Relaxed structures from a DFT study of the N-terminated rock-salt TiN(111) / fcc Al(111) junction

They can include metastable forms and reference structures, such as a clean host or a free molecule. Learned potentials proposed many of the starting structures, and made any amorphous part.

The stack (Al20N20Ti16), relaxed in r2SCAN under constraints:
56
Lattice="5.8172 0 0 -2.9086 5.0379 0 0 0 34" pbc="T T F"
N 0 0 6.5
N 2.909 0 6.5
N -1.454 2.519 6.5
N 1.454 2.519 6.5
Ti 1.454 0.84 7.745
Ti 4.363 0.84 7.745
Ti 0 3.359 7.745
Ti 2.909 3.359 7.745
N 0 1.679 8.99
N 2.909 1.679 8.99
N -1.454 4.198 8.99
N 1.454 4.198 8.99
Ti 0 0 10.234
Ti 2.909 0 10.234
Ti -1.454 2.519 10.234
Ti 1.454 2.519 10.234
N 1.455 0.839 11.482
N 4.363 0.839 11.482
N 0 3.358 11.482
N 2.909 3.358 11.482
Ti 0.001 1.679 12.739
Ti 2.909 1.679 12.739
Ti -1.453 4.198 12.739
Ti 1.455 4.198 12.739
N -1.454 2.518 13.974
N 1.455 2.518 13.974
N -2.908 5.037 13.974
N 0.001 5.037 13.974
Ti 1.455 0.838 15.163
Ti 4.364 0.838 15.163
Ti 0.001 3.357 15.163
Ti 2.909 3.357 15.163
N 0.001 1.678 16.576
N 2.91 1.678 16.576
N -1.453 4.197 16.576
N 1.455 4.197 16.576
Al -1.454 2.517 17.613
Al 1.455 2.517 17.613
Al -2.908 5.036 17.613
Al 0.001 5.036 17.613
Al 1.462 0.833 19.874
Al 4.371 0.833 19.874
Al 0.008 3.352 19.874
Al 2.916 3.352 19.874
Al 0.014 1.671 22.128
Al 2.922 1.671 22.128
Al -1.44 4.19 22.128
Al 1.468 4.19 22.128
Al -1.427 2.505 24.401
Al 1.482 2.505 24.401
Al -2.881 5.024 24.401
Al 0.028 5.024 24.401
Al 1.482 0.825 26.653
Al 4.391 0.825 26.653
Al 0.028 3.344 26.653
Al 2.936 3.344 26.653

The stack (Al20N20Ti16), relaxed in r2SCAN under constraints:
56
Lattice="5.8172 0 0 -2.9086 5.0379 0 0 0 34" pbc="T T F"
N 0 0 6.5
N 2.909 0 6.5
N -1.454 2.519 6.5
N 1.454 2.519 6.5
Ti 1.454 0.84 7.745
Ti 4.363 0.84 7.745
Ti 0 3.359 7.745
Ti 2.909 3.359 7.745
N 0 1.679 8.99
N 2.909 1.679 8.99
N -1.454 4.198 8.99
N 1.454 4.198 8.99
Ti 0 0 10.234
Ti 2.909 0 10.234
Ti -1.454 2.519 10.234
Ti 1.454 2.519 10.234
N 1.455 0.839 11.483
N 4.363 0.839 11.483
N 0 3.358 11.483
N 2.909 3.358 11.483
Ti 0.001 1.679 12.74
Ti 2.909 1.679 12.74
Ti -1.454 4.198 12.74
Ti 1.455 4.198 12.74
N -1.454 2.518 13.974
N 1.455 2.518 13.974
N -2.908 5.037 13.974
N 0.001 5.037 13.974
Ti 1.455 0.838 15.163
Ti 4.364 0.838 15.163
Ti 0.001 3.356 15.163
Ti 2.909 3.356 15.163
N 0.001 1.678 16.58
N 2.909 1.678 16.58
N -1.454 4.197 16.58
N 1.455 4.197 16.58
Al -1.454 2.518 17.612
Al 1.455 2.518 17.612
Al -2.908 5.037 17.612
Al 0.001 5.037 17.612
Al 1.465 0.836 19.894
Al 4.373 0.836 19.894
Al 0.01 3.355 19.894
Al 2.919 3.355 19.894
Al -1.439 2.514 22.165
Al 1.47 2.514 22.165
Al -2.893 5.033 22.165
Al 0.016 5.033 22.165
Al 0.008 1.674 24.438
Al 2.917 1.674 24.438
Al -1.446 4.193 24.438
Al 1.462 4.193 24.438
Al 1.462 0.835 26.69
Al 4.371 0.835 26.69
Al 0.008 3.354 26.69
Al 2.917 3.354 26.69

One of the parted halves (N20Ti16), relaxed in r2SCAN with the first 16 atoms held:
36
Lattice="5.8172 0 0 -2.9086 5.0379 0 0 0 34" pbc="T T F"
N 0 0 6.5
N 2.909 0 6.5
N -1.454 2.519 6.5
N 1.454 2.519 6.5
Ti 1.454 0.84 7.745
Ti 4.363 0.84 7.745
Ti 0 3.359 7.745
Ti 2.909 3.359 7.745
N 0 1.679 8.99
N 2.909 1.679 8.99
N -1.454 4.198 8.99
N 1.454 4.198 8.99
Ti 0 0 10.234
Ti 2.909 0 10.234
Ti -1.454 2.519 10.234
Ti 1.454 2.519 10.234
N 1.454 0.839 11.476
N 4.363 0.839 11.476
N 0 3.358 11.476
N 2.909 3.358 11.476
Ti 0.001 1.679 12.73
Ti 2.91 1.679 12.731
Ti -1.454 4.198 12.731
Ti 1.455 4.198 12.732
N 2.908 0 13.884
N -1.455 2.519 13.883
N 1.454 2.519 13.884
N 2.908 5.037 13.884
Ti 1.455 0.84 15.42
Ti 4.363 0.84 15.421
Ti 0 3.359 15.42
Ti 2.909 3.358 15.42
N 0 1.679 16.235
N 2.909 1.679 16.236
N -1.454 4.198 16.235
N 1.454 4.198 16.236

One of the parted halves (Al20), relaxed in r2SCAN with the first 8 atoms held:
20
Lattice="5.8172 0 0 -2.9086 5.0379 0 0 0 34" pbc="T T F"
Al -1.427 2.505 24.401
Al 1.482 2.505 24.401
Al -2.881 5.024 24.401
Al 0.028 5.024 24.401
Al 1.482 0.825 26.653
Al 4.391 0.825 26.653
Al 0.028 3.344 26.653
Al 2.936 3.344 26.653
Al -1.422 2.477 17.588
Al 1.487 2.478 17.586
Al -2.876 4.997 17.588
Al 0.032 4.996 17.587
Al 1.487 0.802 19.874
Al 4.394 0.801 19.874
Al 0.033 3.32 19.873
Al 2.942 3.32 19.874
Al 0.031 1.653 22.137
Al 2.939 1.652 22.137
Al -1.424 4.172 22.137
Al 1.484 4.171 22.137
